Relaxed structures from a DFT study of these cases:
- a 2-atom W cluster on bare α-MoO3(010)
- a single W adatom on bare α-MoO3(010)
- a 3-atom W cluster on bare α-MoO3(010)
- a 4-atom W cluster on bare α-MoO3(010)
- a 5-atom W cluster on bare α-MoO3(010)
- a 6-atom W cluster on bare α-MoO3(010)

They can include metastable forms and reference structures, such as a clean host or a free molecule. Learned potentials proposed many of the starting structures, and made any amorphous part.

A slab (Mo18O54W5), relaxed in r2SCAN+rVV10 with the first 27 atoms held:
77
Lattice="11.0355 0 0 0 11.7096 0 0 0 24.7" pbc="T T F"
O 2.754 3.767 2
O 6.432 3.767 2
O 10.111 3.767 2
O 2.754 7.671 2
O 6.432 7.671 2
O 10.111 7.671 2
O 2.754 11.574 2
O 6.432 11.574 2
O 10.111 11.574 2
Mo 2.754 3.602 3.657
Mo 6.432 3.602 3.657
Mo 10.111 3.602 3.657
Mo 2.754 7.505 3.657
Mo 6.432 7.505 3.657
Mo 10.111 7.505 3.657
Mo 2.754 11.408 3.657
Mo 6.432 11.408 3.657
Mo 10.111 11.408 3.657
O 2.754 1.868 3.876
O 6.432 1.868 3.876
O 10.111 1.868 3.876
O 2.754 5.771 3.876
O 6.432 5.771 3.876
O 10.111 5.771 3.876
O 2.754 9.674 3.876
O 6.432 9.674 3.876
O 10.111 9.674 3.876
O 0.913 11.651 4.141
O 4.606 3.844 4.213
O 0.924 3.873 4.248
O 0.917 7.74 4.238
O 8.262 3.843 4.315
O 4.608 7.761 4.253
O 8.263 7.752 4.259
O 4.683 11.673 4.389
O 8.187 11.658 4.368
O 2.732 11.6 5.864
O 10.085 11.636 5.884
O 2.769 3.859 6.005
O 10.187 4.014 5.964
O 6.362 3.825 6.098
O 10.126 7.635 6.111
O 2.727 7.906 6.1
O 6.482 7.917 6.191
O 0.861 2.05 6.32
Mo 0.924 0.109 6.352
O 8.333 1.939 6.436
Mo 8.274 4.017 6.434
O 8.166 5.8 6.439
O 4.596 5.916 6.403
Mo 0.946 4.101 6.492
O 1.044 5.867 6.533
O 0.676 9.745 6.519
O 4.586 9.809 6.465
Mo 4.446 0.044 6.646
O 4.574 1.797 6.598
Mo 4.591 4.127 6.617
Mo 4.609 7.95 6.646
Mo 8.121 11.679 6.571
Mo 8.306 7.744 6.73
Mo 0.913 7.874 6.662
O 8.642 9.718 6.811
O 6.421 11.556 7.059
W 10.216 10.792 7.747
W 0.371 1.749 8.249
O 8.493 3.608 8.283
O 0.877 3.71 8.265
O 4.525 3.979 8.28
O 0.887 7.839 8.343
O 4.554 7.844 8.307
W 8.881 1.731 8.376
O 8.336 7.577 8.389
O 3.511 11.532 8.384
W 1.771 11.477 9.034
W 10.304 0.138 10.039
O 8.609 1.029 10.124
O 0.941 11.149 10.691

A slab (Mo18O54W5), relaxed in r2SCAN+rVV10 with the first 27 atoms held:
77
Lattice="11.0355 0 0 0 11.7096 0 0 0 24.7" pbc="T T F"
O 2.754 3.767 2
O 6.432 3.767 2
O 10.111 3.767 2
O 2.754 7.671 2
O 6.432 7.671 2
O 10.111 7.671 2
O 2.754 11.574 2
O 6.432 11.574 2
O 10.111 11.574 2
Mo 2.754 3.602 3.657
Mo 6.432 3.602 3.657
Mo 10.111 3.602 3.657
Mo 2.754 7.505 3.657
Mo 6.432 7.505 3.657
Mo 10.111 7.505 3.657
Mo 2.754 11.408 3.657
Mo 6.432 11.408 3.657
Mo 10.111 11.408 3.657
O 2.754 1.868 3.876
O 6.432 1.868 3.876
O 10.111 1.868 3.876
O 2.754 5.771 3.876
O 6.432 5.771 3.876
O 10.111 5.771 3.876
O 2.754 9.674 3.876
O 6.432 9.674 3.876
O 10.111 9.674 3.876
O 4.588 3.854 4.21
O 8.271 7.732 4.247
O 0.92 7.764 4.239
O 8.274 11.657 4.239
O 0.902 3.881 4.314
O 8.29 3.866 4.326
O 4.591 7.731 4.253
O 0.932 11.666 4.299
O 4.562 11.66 4.28
O 6.433 11.6 5.807
O 10.1 0.036 5.885
O 2.846 3.88 6.015
O 6.351 4.098 5.957
O 10.149 7.806 6.025
O 2.713 7.836 6.103
O 6.446 7.752 6.144
O 1.119 1.99 6.179
O 10.129 3.465 6.242
O 2.759 11.641 6.212
O 7.925 2.008 6.34
O 4.739 1.997 6.445
Mo 8.23 4.071 6.403
Mo 8.233 11.639 6.437
Mo 0.901 0.299 6.483
Mo 0.964 4.108 6.465
O 0.844 5.813 6.467
O 8.426 5.813 6.476
O 4.631 9.708 6.456
O 8.305 9.728 6.478
O 0.843 9.894 6.54
Mo 4.648 11.623 6.533
Mo 4.608 4.104 6.611
O 4.502 5.866 6.626
Mo 8.291 7.891 6.639
Mo 0.905 8.128 6.602
Mo 4.605 7.901 6.69
W 7.796 1.697 8.229
W 10.171 3.165 8.205
W 5.012 1.652 8.297
O 0.862 7.847 8.254
O 8.294 7.785 8.313
O 1.082 0.297 8.443
O 0.977 3.705 8.397
O 4.698 3.699 8.361
O 8.194 3.725 8.42
O 4.671 7.88 8.364
W 10.328 0.745 8.58
W 6.424 11.388 8.577
O 4.464 11.468 8.67
O 8.53 11.544 8.709

A slab (Mo18O54W5), relaxed in r2SCAN+rVV10 with the first 27 atoms held:
77
Lattice="11.0355 0 0 0 11.7096 0 0 0 24.7" pbc="T T F"
O 2.754 3.767 2
O 6.432 3.767 2
O 10.111 3.767 2
O 2.754 7.671 2
O 6.432 7.671 2
O 10.111 7.671 2
O 2.754 11.574 2
O 6.432 11.574 2
O 10.111 11.574 2
Mo 2.754 3.602 3.657
Mo 6.432 3.602 3.657
Mo 10.111 3.602 3.657
Mo 2.754 7.505 3.657
Mo 6.432 7.505 3.657
Mo 10.111 7.505 3.657
Mo 2.754 11.408 3.657
Mo 6.432 11.408 3.657
Mo 10.111 11.408 3.657
O 2.754 1.868 3.876
O 6.432 1.868 3.876
O 10.111 1.868 3.876
O 2.754 5.771 3.876
O 6.432 5.771 3.876
O 10.111 5.771 3.876
O 2.754 9.674 3.876
O 6.432 9.674 3.876
O 10.111 9.674 3.876
O 8.274 7.753 4.108
O 8.29 3.862 4.214
O 8.257 11.657 4.224
O 4.598 3.794 4.296
O 0.898 3.855 4.317
O 0.924 7.783 4.279
O 4.577 7.753 4.334
O 4.6 11.647 4.345
O 0.913 11.697 4.257
O 2.727 3.816 5.93
O 6.52 7.877 5.938
O 2.74 0.081 5.963
O 6.497 3.787 6.049
O 9.989 7.763 6.008
O 10.125 11.686 6.008
O 2.8 7.38 6.091
O 10.14 3.925 6.171
O 6.392 11.65 6.187
O 4.774 5.717 6.253
Mo 0.8 7.832 6.343
O 1.042 9.805 6.252
O 8.307 1.948 6.392
O 8.309 9.817 6.412
Mo 0.908 0.176 6.467
Mo 4.583 3.935 6.49
O 8.22 5.909 6.484
Mo 4.715 7.593 6.502
O 4.415 9.624 6.545
Mo 4.559 0.099 6.582
Mo 8.28 0.195 6.619
O 4.571 1.885 6.645
O 0.874 1.955 6.592
Mo 0.948 3.912 6.592
Mo 8.256 4.131 6.64
O 0.942 5.849 6.735
Mo 8.25 8.046 6.685
W 2.425 6.886 7.967
O 5.765 7.057 8.23
W 1.347 9.491 8.169
O 0.927 11.451 8.246
O 8.367 0.072 8.286
O 8.225 3.935 8.301
W 3.733 9.423 8.338
O 4.277 11.389 8.34
O 1.569 3.901 8.428
O 4.911 3.877 8.421
O 8.326 7.978 8.357
O 0.732 7.696 8.644
W 3.272 4.584 8.871
W 4.433 6.96 9.401

A slab (Mo18O54W5, net moment 2 μB), relaxed in r2SCAN+rVV10 with the first 27 atoms held:
77
Lattice="11.0355 0 0 0 11.7096 0 0 0 24.7" pbc="T T F"
O 2.754 3.767 2
O 6.432 3.767 2
O 10.111 3.767 2
O 2.754 7.671 2
O 6.432 7.671 2
O 10.111 7.671 2
O 2.754 11.574 2
O 6.432 11.574 2
O 10.111 11.574 2
Mo 2.754 3.602 3.657
Mo 6.432 3.602 3.657
Mo 10.111 3.602 3.657
Mo 2.754 7.505 3.657
Mo 6.432 7.505 3.657
Mo 10.111 7.505 3.657
Mo 2.754 11.408 3.657
Mo 6.432 11.408 3.657
Mo 10.111 11.408 3.657
O 2.754 1.868 3.876
O 6.432 1.868 3.876
O 10.111 1.868 3.876
O 2.754 5.771 3.876
O 6.432 5.771 3.876
O 10.111 5.771 3.876
O 2.754 9.674 3.876
O 6.432 9.674 3.876
O 10.111 9.674 3.876
O 4.587 3.852 4.209
O 8.27 7.732 4.246
O 0.921 7.763 4.24
O 8.274 11.656 4.237
O 0.902 3.879 4.313
O 8.29 3.867 4.326
O 4.591 7.73 4.255
O 0.936 11.665 4.296
O 4.562 11.659 4.284
O 6.436 11.601 5.807
O 10.1 0.037 5.871
O 2.842 3.881 6.015
O 6.351 4.097 5.951
O 10.149 7.815 6.018
O 2.71 7.834 6.101
O 6.446 7.755 6.146
O 1.101 1.989 6.188
O 10.123 3.464 6.244
O 2.755 11.643 6.21
O 7.913 2.012 6.338
O 4.733 2 6.443
Mo 8.23 4.08 6.405
Mo 8.241 11.642 6.434
Mo 0.897 0.293 6.484
Mo 0.965 4.104 6.466
O 0.831 5.808 6.462
O 8.421 5.821 6.474
O 4.629 9.708 6.458
O 8.305 9.733 6.481
O 0.836 9.897 6.545
Mo 4.648 11.624 6.53
Mo 4.609 4.101 6.609
O 4.502 5.865 6.618
Mo 8.291 7.893 6.639
Mo 0.903 8.128 6.598
Mo 4.605 7.898 6.688
W 7.79 1.705 8.224
W 10.158 3.172 8.207
O 0.857 7.841 8.249
W 5.005 1.651 8.295
O 8.299 7.786 8.313
O 1.069 0.302 8.442
O 0.965 3.715 8.4
O 4.696 3.702 8.358
O 8.18 3.734 8.42
O 4.667 7.872 8.361
W 10.316 0.757 8.593
W 6.425 11.393 8.576
O 4.464 11.465 8.666
O 8.524 11.555 8.723

A slab (Mo18O54W5, net moment 2 μB), relaxed in r2SCAN+rVV10 with the first 27 atoms held:
77
Lattice="11.0355 0 0 0 11.7096 0 0 0 24.7" pbc="T T F"
O 2.754 3.767 2
O 6.432 3.767 2
O 10.111 3.767 2
O 2.754 7.671 2
O 6.432 7.671 2
O 10.111 7.671 2
O 2.754 11.574 2
O 6.432 11.574 2
O 10.111 11.574 2
Mo 2.754 3.602 3.657
Mo 6.432 3.602 3.657
Mo 10.111 3.602 3.657
Mo 2.754 7.505 3.657
Mo 6.432 7.505 3.657
Mo 10.111 7.505 3.657
Mo 2.754 11.408 3.657
Mo 6.432 11.408 3.657
Mo 10.111 11.408 3.657
O 2.754 1.868 3.876
O 6.432 1.868 3.876
O 10.111 1.868 3.876
O 2.754 5.771 3.876
O 6.432 5.771 3.876
O 10.111 5.771 3.876
O 2.754 9.674 3.876
O 6.432 9.674 3.876
O 10.111 9.674 3.876
O 8.268 7.747 4.112
O 8.252 3.857 4.215
O 8.283 11.654 4.225
O 0.913 3.794 4.299
O 4.607 3.855 4.324
O 0.935 7.752 4.338
O 4.578 7.783 4.282
O 0.913 11.647 4.343
O 4.592 11.697 4.262
O 2.78 3.815 5.935
O 10.026 7.883 5.938
O 2.766 0.084 5.97
O 10.048 3.787 6.048
O 6.55 7.751 6.005
O 6.419 11.684 6.017
O 2.712 7.363 6.105
O 6.404 3.923 6.167
O 10.153 11.64 6.179
O 0.732 5.717 6.257
Mo 4.706 7.834 6.348
O 4.464 9.802 6.253
O 8.243 1.945 6.393
O 8.235 9.809 6.411
Mo 4.599 0.174 6.472
Mo 0.92 3.93 6.489
O 8.332 5.905 6.474
Mo 0.789 7.584 6.502
Mo 0.951 0.097 6.587
Mo 8.265 0.193 6.616
O 4.636 1.956 6.59
Mo 4.556 3.908 6.588
Mo 8.284 4.129 6.636
O 1.104 9.621 6.553
O 0.933 1.883 6.656
O 4.569 5.843 6.75
Mo 8.29 8.04 6.679
W 3.092 6.89 7.983
O 10.774 7.065 8.231
W 4.169 9.493 8.172
O 8.187 0.066 8.284
O 8.312 3.936 8.297
W 1.78 9.418 8.347
O 1.228 11.381 8.345
O 4.586 11.451 8.252
O 0.601 3.885 8.43
O 3.928 3.891 8.425
O 8.211 7.968 8.35
O 4.792 7.695 8.64
W 2.237 4.586 8.88
W 1.067 6.978 9.403

A slab (Mo18O54W5, net moment 2 μB), relaxed in PBEsol with the first 27 atoms held:
77
Lattice="11.0355 0 0 0 11.7096 0 0 0 24.7" pbc="T T F"
O 2.754 3.767 2
O 6.432 3.767 2
O 10.111 3.767 2
O 2.754 7.671 2
O 6.432 7.671 2
O 10.111 7.671 2
O 2.754 11.574 2
O 6.432 11.574 2
O 10.111 11.574 2
Mo 2.754 3.602 3.657
Mo 6.432 3.602 3.657
Mo 10.111 3.602 3.657
Mo 2.754 7.505 3.657
Mo 6.432 7.505 3.657
Mo 10.111 7.505 3.657
Mo 2.754 11.408 3.657
Mo 6.432 11.408 3.657
Mo 10.111 11.408 3.657
O 2.754 1.868 3.876
O 6.432 1.868 3.876
O 10.111 1.868 3.876
O 2.754 5.771 3.876
O 6.432 5.771 3.876
O 10.111 5.771 3.876
O 2.754 9.674 3.876
O 6.432 9.674 3.876
O 10.111 9.674 3.876
O 4.59 3.85 4.216
O 4.593 7.728 4.246
O 8.271 7.73 4.241
O 0.919 7.76 4.233
O 8.27 11.64 4.244
O 0.903 3.869 4.303
O 8.293 3.867 4.316
O 4.563 11.646 4.295
O 0.935 11.662 4.293
O 10.09 0.041 5.844
O 6.432 11.582 5.821
O 6.368 4.077 5.948
O 2.835 3.884 6.007
O 10.149 7.805 6.014
O 2.718 7.837 6.085
O 6.446 7.754 6.146
O 1.088 1.986 6.218
O 10.141 3.492 6.232
O 2.749 11.646 6.229
O 7.926 1.975 6.293
O 4.72 1.987 6.418
Mo 8.245 4.035 6.414
Mo 8.245 11.608 6.428
Mo 0.876 0.268 6.482
Mo 0.975 4.082 6.465
O 0.87 5.803 6.452
O 8.413 5.799 6.463
O 4.624 9.7 6.483
O 8.313 9.718 6.496
O 0.835 9.889 6.535
Mo 4.627 11.605 6.518
Mo 4.622 4.084 6.581
O 4.516 5.855 6.588
Mo 8.295 7.85 6.626
Mo 0.907 8.108 6.582
Mo 4.602 7.876 6.672
W 7.778 1.744 8.193
W 10.096 3.2 8.195
O 0.87 7.826 8.237
W 4.98 1.673 8.271
O 4.697 3.701 8.345
O 8.313 7.745 8.302
O 4.639 7.821 8.35
O 0.993 0.28 8.445
O 0.928 3.728 8.368
O 8.11 3.752 8.426
W 10.243 0.755 8.555
W 6.394 11.423 8.573
O 4.445 11.497 8.668
O 8.45 11.582 8.728

A slab (Mo18O54W5, net moment 2 μB), relaxed in rev-vdW-DF2 with the first 27 atoms held:
77
Lattice="11.0355 0 0 0 11.7096 0 0 0 24.7" pbc="T T F"
O 2.754 3.767 2
O 6.432 3.767 2
O 10.111 3.767 2
O 2.754 7.671 2
O 6.432 7.671 2
O 10.111 7.671 2
O 2.754 11.574 2
O 6.432 11.574 2
O 10.111 11.574 2
Mo 2.754 3.602 3.657
Mo 6.432 3.602 3.657
Mo 10.111 3.602 3.657
Mo 2.754 7.505 3.657
Mo 6.432 7.505 3.657
Mo 10.111 7.505 3.657
Mo 2.754 11.408 3.657
Mo 6.432 11.408 3.657
Mo 10.111 11.408 3.657
O 2.754 1.868 3.876
O 6.432 1.868 3.876
O 10.111 1.868 3.876
O 2.754 5.771 3.876
O 6.432 5.771 3.876
O 10.111 5.771 3.876
O 2.754 9.674 3.876
O 6.432 9.674 3.876
O 10.111 9.674 3.876
O 4.592 3.851 4.202
O 0.897 3.87 4.333
O 4.593 7.73 4.266
O 8.271 7.737 4.259
O 0.92 7.766 4.251
O 0.935 11.663 4.309
O 4.564 11.656 4.309
O 8.271 11.653 4.257
O 8.295 3.869 4.35
O 6.437 11.586 5.842
O 10.091 0.036 5.876
O 2.847 3.878 6.038
O 6.351 4.087 5.995
O 10.15 7.797 6.058
O 6.45 7.731 6.197
O 2.716 7.827 6.15
O 2.75 11.629 6.247
O 1.093 1.976 6.265
O 10.135 3.464 6.301
O 7.919 1.982 6.36
Mo 0.877 0.249 6.534
O 4.719 1.985 6.487
Mo 8.234 4.037 6.46
Mo 0.978 4.073 6.511
O 0.863 5.801 6.498
O 8.429 5.8 6.515
O 4.634 9.691 6.489
O 8.316 9.717 6.534
Mo 8.243 11.622 6.465
O 0.823 9.881 6.596
Mo 4.634 11.598 6.558
Mo 4.614 4.073 6.677
O 4.505 5.854 6.69
Mo 4.605 7.871 6.748
Mo 8.298 7.856 6.691
Mo 0.905 8.088 6.66
W 7.779 1.72 8.275
W 10.109 3.201 8.277
O 0.859 7.821 8.325
W 4.972 1.638 8.354
O 0.948 3.725 8.441
O 4.68 3.684 8.446
O 8.315 7.768 8.378
O 4.66 7.879 8.435
O 1.034 0.283 8.507
O 8.103 3.75 8.488
W 10.281 0.755 8.676
O 4.446 11.438 8.713
W 6.412 11.381 8.65
O 8.489 11.576 8.833

A slab (Mo18O54W5, net moment 0.1 μB), relaxed in PBEsol with the first 27 atoms held:
77
Lattice="11.0355 0 0 0 11.7096 0 0 0 24.7" pbc="T T F"
O 2.754 3.767 2
O 6.432 3.767 2
O 10.111 3.767 2
O 2.754 7.671 2
O 6.432 7.671 2
O 10.111 7.671 2
O 2.754 11.574 2
O 6.432 11.574 2
O 10.111 11.574 2
Mo 2.754 3.602 3.657
Mo 6.432 3.602 3.657
Mo 10.111 3.602 3.657
Mo 2.754 7.505 3.657
Mo 6.432 7.505 3.657
Mo 10.111 7.505 3.657
Mo 2.754 11.408 3.657
Mo 6.432 11.408 3.657
Mo 10.111 11.408 3.657
O 2.754 1.868 3.876
O 6.432 1.868 3.876
O 10.111 1.868 3.876
O 2.754 5.771 3.876
O 6.432 5.771 3.876
O 10.111 5.771 3.876
O 2.754 9.674 3.876
O 6.432 9.674 3.876
O 10.111 9.674 3.876
O 0.927 3.834 4.152
O 4.592 7.744 4.249
O 8.264 7.736 4.236
O 4.598 3.861 4.311
O 8.256 3.857 4.322
O 0.922 7.733 4.25
O 0.94 11.608 4.287
O 4.585 11.639 4.28
O 8.262 11.608 4.306
O 10.209 3.887 5.803
O 10.146 11.65 5.809
O 10.119 7.78 6.04
O 6.415 11.464 5.997
O 2.703 3.835 6.148
O 6.404 4.052 6.136
O 2.732 7.797 6.124
O 6.443 7.771 6.142
O 0.927 1.927 6.179
O 7.934 1.976 6.22
O 2.768 11.679 6.16
W 10.047 1.898 6.338
O 4.657 1.991 6.391
Mo 4.588 4.077 6.537
Mo 8.296 4.083 6.468
O 4.485 5.831 6.507
O 8.403 5.831 6.481
Mo 8.256 11.562 6.512
O 0.905 5.792 6.639
O 4.572 9.714 6.58
O 8.336 9.693 6.63
O 0.921 9.768 6.567
Mo 0.963 11.569 6.59
Mo 4.648 11.635 6.58
Mo 0.922 4.013 6.718
Mo 0.898 7.811 6.66
Mo 4.583 7.896 6.682
Mo 8.289 7.855 6.673
W 7.468 1.732 8.187
W 5.035 1.734 8.268
O 4.638 3.706 8.324
O 4.606 7.71 8.345
O 8.328 7.653 8.339
O 0.795 7.819 8.329
O 7.992 3.667 8.426
O 0.796 0.094 8.467
W 9.999 0.647 8.539
W 9.942 3.137 8.521
O 4.538 11.597 8.494
O 0.771 3.708 8.564
O 8.12 11.632 8.666

A slab (Mo18O54W5, net moment 0.1 μB), relaxed in rev-vdW-DF2 with the first 27 atoms held:
77
Lattice="11.0355 0 0 0 11.7096 0 0 0 24.7" pbc="T T F"
O 2.754 3.767 2
O 6.432 3.767 2
O 10.111 3.767 2
O 2.754 7.671 2
O 6.432 7.671 2
O 10.111 7.671 2
O 2.754 11.574 2
O 6.432 11.574 2
O 10.111 11.574 2
Mo 2.754 3.602 3.657
Mo 6.432 3.602 3.657
Mo 10.111 3.602 3.657
Mo 2.754 7.505 3.657
Mo 6.432 7.505 3.657
Mo 10.111 7.505 3.657
Mo 2.754 11.408 3.657
Mo 6.432 11.408 3.657
Mo 10.111 11.408 3.657
O 2.754 1.868 3.876
O 6.432 1.868 3.876
O 10.111 1.868 3.876
O 2.754 5.771 3.876
O 6.432 5.771 3.876
O 10.111 5.771 3.876
O 2.754 9.674 3.876
O 6.432 9.674 3.876
O 10.111 9.674 3.876
O 0.927 3.842 4.15
O 8.262 7.747 4.248
O 4.599 3.865 4.326
O 8.254 3.861 4.344
O 0.922 7.741 4.264
O 4.593 7.753 4.262
O 0.94 11.614 4.305
O 4.585 11.649 4.293
O 8.261 11.617 4.321
O 10.214 3.874 5.841
O 10.144 11.647 5.847
O 6.411 11.457 6.023
O 10.117 7.78 6.075
O 0.923 1.931 6.221
O 2.7 3.827 6.181
O 6.394 4.07 6.176
O 2.731 7.787 6.163
O 6.442 7.758 6.201
O 2.772 11.692 6.18
O 7.919 1.982 6.272
W 10.037 1.894 6.407
O 4.659 1.996 6.447
Mo 8.291 4.085 6.51
O 4.471 5.837 6.548
O 8.415 5.836 6.513
Mo 4.58 4.076 6.595
O 4.565 9.709 6.616
O 0.929 9.762 6.599
Mo 0.975 11.562 6.632
Mo 4.649 11.635 6.633
Mo 8.248 11.558 6.562
O 0.902 5.791 6.691
Mo 0.895 7.799 6.722
Mo 8.292 7.847 6.745
O 8.338 9.687 6.691
Mo 0.924 4.004 6.787
Mo 4.579 7.888 6.752
W 5.011 1.722 8.345
W 7.446 1.723 8.255
O 4.617 3.722 8.389
O 8.341 7.641 8.419
O 4.594 7.719 8.425
O 0.785 7.829 8.399
O 0.806 0.084 8.517
O 7.971 3.675 8.478
W 9.998 0.643 8.62
W 9.928 3.139 8.602
O 0.778 3.71 8.639
O 4.529 11.566 8.556
O 8.115 11.613 8.731

A slab (Mo18O54W6, net moment 2 μB), relaxed in r2SCAN+rVV10 with the first 27 atoms held:
78
Lattice="11.0355 0 0 0 11.7096 0 0 0 24.7" pbc="T T F"
O 2.754 3.767 2
O 6.432 3.767 2
O 10.111 3.767 2
O 2.754 7.671 2
O 6.432 7.671 2
O 10.111 7.671 2
O 2.754 11.574 2
O 6.432 11.574 2
O 10.111 11.574 2
Mo 2.754 3.602 3.657
Mo 6.432 3.602 3.657
Mo 10.111 3.602 3.657
Mo 2.754 7.505 3.657
Mo 6.432 7.505 3.657
Mo 10.111 7.505 3.657
Mo 2.754 11.408 3.657
Mo 6.432 11.408 3.657
Mo 10.111 11.408 3.657
O 2.754 1.868 3.876
O 6.432 1.868 3.876
O 10.111 1.868 3.876
O 2.754 5.771 3.876
O 6.432 5.771 3.876
O 10.111 5.771 3.876
O 2.754 9.674 3.876
O 6.432 9.674 3.876
O 10.111 9.674 3.876
O 4.591 3.847 4.136
O 8.262 7.74 4.105
O 0.923 3.859 4.269
O 8.296 3.911 4.25
O 0.945 7.792 4.32
O 4.576 11.596 4.271
O 8.274 11.635 4.303
O 0.905 11.665 4.258
O 4.555 7.733 4.418
O 6.44 3.919 5.813
O 10.143 3.845 5.953
O 2.821 3.889 5.996
O 10 7.811 5.966
O 6.384 11.576 6.023
O 10.097 0.145 6.125
O 6.528 7.82 6.094
O 2.714 11.624 6.124
O 0.868 5.876 6.202
Mo 8.311 4.192 6.326
O 4.552 1.785 6.444
O 8.204 2.107 6.399
Mo 4.686 3.722 6.406
O 8.314 5.921 6.416
Mo 0.837 8.099 6.382
Mo 0.931 4.181 6.497
O 2.7 7.717 6.473
Mo 4.602 7.747 6.534
O 0.836 9.814 6.464
Mo 8.183 0.049 6.554
Mo 0.885 0.304 6.633
O 1.01 2.088 6.554
Mo 4.553 11.515 6.639
O 4.756 5.725 6.726
Mo 8.264 8.018 6.741
O 4.562 9.649 6.683
O 8.299 9.827 6.656
W 7.636 1.952 8.237
O 0.884 0.075 8.294
O 8.101 3.972 8.348
O 0.131 4.176 8.299
O 0.778 7.572 8.275
O 4.72 0.168 8.397
W 5.221 2.222 8.412
O 8.245 7.742 8.399
O 8.19 0.15 8.479
W 4.486 5.013 8.568
O 4.172 7.093 8.676
W 2.316 6.871 8.991
O 3.297 3.506 9.087
W 1.736 4.525 9.126
W 6.557 4.09 9.522

A slab (Mo18O54W6, net moment 4 μB), relaxed in r2SCAN+rVV10 with the first 27 atoms held:
78
Lattice="11.0355 0 0 0 11.7096 0 0 0 24.7" pbc="T T F"
O 2.754 3.767 2
O 6.432 3.767 2
O 10.111 3.767 2
O 2.754 7.671 2
O 6.432 7.671 2
O 10.111 7.671 2
O 2.754 11.574 2
O 6.432 11.574 2
O 10.111 11.574 2
Mo 2.754 3.602 3.657
Mo 6.432 3.602 3.657
Mo 10.111 3.602 3.657
Mo 2.754 7.505 3.657
Mo 6.432 7.505 3.657
Mo 10.111 7.505 3.657
Mo 2.754 11.408 3.657
Mo 6.432 11.408 3.657
Mo 10.111 11.408 3.657
O 2.754 1.868 3.876
O 6.432 1.868 3.876
O 10.111 1.868 3.876
O 2.754 5.771 3.876
O 6.432 5.771 3.876
O 10.111 5.771 3.876
O 2.754 9.674 3.876
O 6.432 9.674 3.876
O 10.111 9.674 3.876
O 4.586 3.849 4.188
O 0.892 3.859 4.213
O 4.599 7.761 4.219
O 0.908 11.64 4.248
O 8.288 3.901 4.305
O 4.587 11.621 4.292
O 8.279 11.619 4.293
O 8.339 7.744 4.399
O 0.849 7.785 4.354
O 6.407 3.717 5.827
O 2.775 7.661 5.836
O 2.779 3.962 6.006
O 6.445 7.992 5.952
O 6.43 11.519 6.011
O 2.732 0.046 6.078
O 10.085 3.986 6.112
O 10.119 11.688 6.079
O 5.038 5.845 6.184
O 0.928 5.884 6.306
O 0.886 2.037 6.395
Mo 4.571 7.905 6.436
O 4.741 1.894 6.498
O 8.348 1.97 6.471
Mo 8.175 4 6.47
O 7.854 5.872 6.54
Mo 1.023 7.94 6.505
O 0.943 9.678 6.549
O 4.407 9.765 6.549
Mo 8.238 11.599 6.538
Mo 0.893 0.276 6.587
Mo 4.631 3.955 6.625
Mo 0.915 4.132 6.586
O 10.12 7.65 6.609
Mo 8.32 7.909 6.579
O 8.38 9.688 6.624
Mo 4.58 11.595 6.554
W 6.133 6.378 7.76
O 0.894 0.102 8.254
O 4.805 0.145 8.325
W 7.92 1.684 8.306
W 5.43 2.128 8.337
O 0.937 4.071 8.262
O 1.766 7.516 8.275
O 7.689 7.543 8.269
O 3.612 3.249 8.365
O 8.569 3.614 8.525
O 5.223 8.081 8.48
O 8.293 11.565 8.506
W 3.544 7.304 8.799
W 6.742 4.18 9.015
W 4.296 4.897 9.052

A slab (Mo18O54W6, net moment 4.1 μB), relaxed in r2SCAN+rVV10 with the first 27 atoms held:
78
Lattice="11.0355 0 0 0 11.7096 0 0 0 24.7" pbc="T T F"
O 2.754 3.767 2
O 6.432 3.767 2
O 10.111 3.767 2
O 2.754 7.671 2
O 6.432 7.671 2
O 10.111 7.671 2
O 2.754 11.574 2
O 6.432 11.574 2
O 10.111 11.574 2
Mo 2.754 3.602 3.657
Mo 6.432 3.602 3.657
Mo 10.111 3.602 3.657
Mo 2.754 7.505 3.657
Mo 6.432 7.505 3.657
Mo 10.111 7.505 3.657
Mo 2.754 11.408 3.657
Mo 6.432 11.408 3.657
Mo 10.111 11.408 3.657
O 2.754 1.868 3.876
O 6.432 1.868 3.876
O 10.111 1.868 3.876
O 2.754 5.771 3.876
O 6.432 5.771 3.876
O 10.111 5.771 3.876
O 2.754 9.674 3.876
O 6.432 9.674 3.876
O 10.111 9.674 3.876
O 8.278 3.848 4.053
O 4.577 11.656 4.124
O 4.575 3.877 4.214
O 8.255 7.747 4.172
O 0.945 3.828 4.331
O 0.932 7.802 4.338
O 4.58 7.775 4.257
O 0.89 11.587 4.395
O 8.296 11.568 4.397
O 10.011 3.873 5.84
O 9.999 7.715 5.864
O 6.293 11.625 6.001
O 6.448 3.8 6.073
O 0.916 5.824 6.073
O 2.806 11.621 6.088
O 8.293 1.925 6.165
O 2.899 3.907 6.159
O 2.789 7.779 6.22
O 6.484 7.885 6.295
O 10.145 0.126 6.383
O 0.976 1.933 6.39
O 4.586 1.96 6.483
Mo 1.002 3.931 6.547
O 4.708 5.938 6.475
O 4.569 9.802 6.517
Mo 8.111 11.562 6.502
O 8.111 5.794 6.562
Mo 0.907 7.82 6.572
Mo 1.029 11.504 6.625
Mo 4.583 0.227 6.738
Mo 4.695 4.179 6.662
W 10.047 5.788 6.661
Mo 4.595 8.046 6.749
O 0.868 9.701 6.713
O 8.321 9.78 6.827
W 10.12 2.082 6.923
Mo 8.264 7.88 6.897
Mo 8.191 3.748 7.06
O 7.707 0.509 8.345
O 4.81 3.984 8.331
O 4.599 0.094 8.408
O 0.898 0.182 8.423
O 1.349 4.179 8.392
O 4.582 7.909 8.415
O 0.978 7.631 8.573
W 10.504 4.025 8.779
W 10.316 6.948 8.762
O 8.607 7.784 8.795
O 8.31 4.008 9.021
W 8.393 2.042 9.134
W 10.735 1.547 9.28
